Relaxed crystal structures

Sr2Pd2Al (Fdd2), relaxed in r2SCAN:
{"group": "Fdd2", "cell": {"a": 10.397, "b": 15.705, "c": 6.043}, "sites": [["Sr", "16b", 0.0819, 0.2008, 0], ["Al", "8a", 0, 0, 0.2783], ["Pd", "16b", 0.0898, 0.1283, 0.4913]]}

Nb2Be2Al (Fdd2), relaxed in r2SCAN:
{"group": "Fdd2", "cell": {"a": 8.557, "b": 12.811, "c": 4.926}, "sites": [["Nb", "16b", 0.0786, 0.2009, 0], ["Al", "8a", 0, 0, 0.2045], ["Be", "16b", 0.0724, 0.1219, 0.5227]]}

Nb2Be3 (Fdd2), relaxed in r2SCAN:
{"group": "Fdd2", "cell": {"a": 8.249, "b": 12.302, "c": 4.813}, "sites": [["Nb", "16b", 0.0857, 0.1997, 0], ["Be", "8a", 0, 0, 0.2156], ["Be", "16b", 0.079, 0.1237, 0.4989]]}

Ti2MnBe2 (Fdd2), relaxed in r2SCAN:
{"group": "Fdd2", "cell": {"a": 8.394, "b": 12.921, "c": 4.77}, "sites": [["Ti", "16b", 0.0779, 0.2015, 0], ["Mn", "8a", 0, 0, 0.1997], ["Be", "16b", 0.0723, 0.1223, 0.5149]]}

Li2Al2Si (Fdd2), relaxed in r2SCAN:
{"group": "Fdd2", "cell": {"a": 7.45, "b": 13.481, "c": 6.952}, "sites": [["Li", "16b", 0.0975, 0.1889, 0], ["Si", "8a", 0, 0, 0.0921], ["Al", "16b", -0.0031, 0.1089, 0.3829]]}

Ti2Be2Al (Fdd2), relaxed in r2SCAN:
{"group": "Fdd2", "cell": {"a": 8.505, "b": 12.839, "c": 4.91}, "sites": [["Ti", "16b", 0.0768, 0.2002, 0], ["Al", "8a", 0, 0, 0.2033], ["Be", "16b", 0.0712, 0.1212, 0.5254]]}

Nb2Be2Si (Fdd2), relaxed in r2SCAN:
{"group": "Fdd2", "cell": {"a": 8.344, "b": 12.583, "c": 4.839}, "sites": [["Nb", "16b", 0.078, 0.1987, 0], ["Si", "8a", 0, 0, 0.2057], ["Be", "16b", 0.0744, 0.1233, 0.5121]]}

Ti2Al3 (Fdd2), relaxed in r2SCAN:
{"group": "Fdd2", "cell": {"a": 9.231, "b": 13.154, "c": 5.272}, "sites": [["Ti", "16b", 0.0563, 0.1973, 0], ["Al", "8a", 0, 0, 0.1048], ["Al", "16b", 0.0623, 0.1097, 0.5154]]}
